Relaxed surfaces of ZnMg6B30Ti11Cd3Cs (P31m)

Miller indices refer to the conventional cell with roughly a = 5.2 Å, c = 26.0 Å. A slab's termination, or an adsorbate's site, needn't be the most stable one. Unless it was free, the lattice is the bulk crystal's, which may come from another functional.

A (0001) slab (60 B, 6 Cd, 2 Cs, 12 Mg, 22 Ti and 2 Zn atoms), relaxed in PBEsol with the first 90 atoms held:
104
Lattice="5.241 0 0 0 9.0777 0 0 0 42.3094" pbc="T T F"
B 1.762 0 13.525
B 3.479 0 13.525
B 0.881 1.526 13.525
B 4.36 1.526 13.525
B 1.74 3.013 13.525
B 3.501 3.013 13.525
B 0.859 4.539 13.525
B 4.382 4.539 13.525
B 1.74 6.065 13.525
B 3.501 6.065 13.525
B 0.881 7.552 13.525
B 4.36 7.552 13.525
Mg 0 0 15.121
Ti 2.62 1.513 15.124
Ti 0 3.026 15.124
Mg 2.62 4.539 15.121
Ti 0 6.052 15.124
Ti 2.62 7.565 15.124
B 1.753 0 16.771
B 3.488 0 16.771
B 0.876 1.518 16.771
B 4.365 1.518 16.771
B 1.744 3.021 16.771
B 3.497 3.021 16.771
B 0.868 4.539 16.771
B 4.373 4.539 16.771
B 1.744 6.057 16.771
B 3.497 6.057 16.771
B 0.876 7.56 16.771
B 4.365 7.56 16.771
Ti 0 0 18.366
Ti 2.62 1.513 18.355
Ti 0 3.026 18.355
Ti 2.62 4.539 18.366
Ti 0 6.052 18.355
Ti 2.62 7.565 18.355
B 1.748 0 19.952
B 3.493 0 19.952
B 0.874 1.513 19.952
B 4.367 1.513 19.952
B 1.747 3.025 19.952
B 3.494 3.025 19.952
B 0.873 4.539 19.952
B 4.368 4.539 19.952
B 1.747 6.052 19.952
B 3.494 6.052 19.952
B 0.874 7.564 19.952
B 4.367 7.564 19.952
Ti 2.62 1.513 21.543
Ti 0 3.026 21.543
Ti 0 6.052 21.543
Ti 2.62 7.565 21.543
Ti 0 0 21.552
Ti 2.62 4.539 21.552
B 1.747 0 23.132
B 3.494 0 23.131
B 0.873 1.513 23.131
B 4.368 1.513 23.132
B 1.747 3.026 23.132
B 3.494 3.026 23.131
B 0.874 4.539 23.131
B 4.367 4.539 23.132
B 1.747 6.052 23.132
B 3.494 6.051 23.131
B 0.873 7.565 23.131
B 4.368 7.565 23.132
Ti 0 0 24.718
Ti 2.62 1.513 24.723
Ti 0 3.026 24.723
Ti 2.62 4.539 24.718
Ti 0 6.052 24.723
Ti 2.62 7.565 24.723
B 1.746 0 26.304
B 3.495 0 26.302
B 0.873 1.512 26.302
B 4.368 1.512 26.304
B 1.747 3.027 26.304
B 3.494 3.027 26.302
B 0.874 4.539 26.302
B 4.367 4.539 26.304
B 1.747 6.051 26.304
B 3.494 6.051 26.302
B 0.873 7.565 26.302
B 4.368 7.565 26.304
Mg 0 0 28.068
Mg 2.62 1.513 28.059
Mg 0 3.026 28.059
Mg 2.62 4.539 28.068
Mg 0 6.052 28.059
Mg 2.62 7.565 28.059
Cs 5.225 0 8.484
Mg 2.62 1.512 11.8
Mg 0 3.027 11.814
Mg 0 6.05 11.814
Mg 2.62 7.565 11.8
Zn 0 0 11.933
Zn 2.621 4.539 11.89
Cd 1.736 2.974 30.514
Cd 1.736 6.103 30.514
Cd 1.741 0 30.7
Cd 4.359 1.513 30.712
Cd 4.36 4.539 30.719
Cd 4.359 7.565 30.712
Cs 1.737 4.539 33.779

A (0001) slab (30 B, 3 Cd, 1 Cs, 6 Mg, 11 Ti and 1 Zn atoms), relaxed in PBEsol with the first 42 atoms held:
52
Lattice="5.241 0 0 -2.6205 4.5388 0 0 0 38.817" pbc="T T F"
B 1.762 0 13.525
B 3.479 0 13.525
B -0.881 1.526 13.525
B 0.881 1.526 13.525
B -1.74 3.013 13.525
B 1.74 3.013 13.525
Mg 0 0 15.121
Ti 2.62 1.513 15.124
Ti 0 3.026 15.124
B 1.753 0 16.771
B 3.488 0 16.771
B -0.876 1.518 16.771
B 0.876 1.518 16.771
B -1.744 3.021 16.771
B 1.744 3.021 16.771
Ti 0 0 18.366
Ti 2.62 1.513 18.355
Ti 0 3.026 18.355
B 1.748 0 19.952
B 3.493 0 19.952
B -0.874 1.513 19.952
B 0.874 1.513 19.952
B -1.747 3.025 19.952
B 1.747 3.025 19.952
Ti 2.62 1.513 21.543
Ti 0 3.026 21.543
Ti 0 0 21.552
B 1.747 0 23.132
B 3.494 0 23.131
B -0.873 1.513 23.132
B 0.873 1.513 23.131
B -1.747 3.026 23.131
B 1.747 3.026 23.132
Ti 0 0 24.718
Ti 2.62 1.513 24.723
Ti 0 3.026 24.723
B 1.746 0 26.304
B 3.495 0 26.302
B -0.873 1.512 26.304
B 0.873 1.512 26.302
B -1.747 3.027 26.302
B 1.747 3.027 26.304
Cs 0 0 8.378
Mg 2.62 1.513 11.79
Mg 0 3.026 11.79
Zn 0 0 11.934
Mg 0 0 28.063
Mg 2.62 1.513 28.062
Mg 0 3.026 28.062
Cd 1.747 0 30.654
Cd -0.874 1.513 30.654
Cd 1.747 3.026 30.654
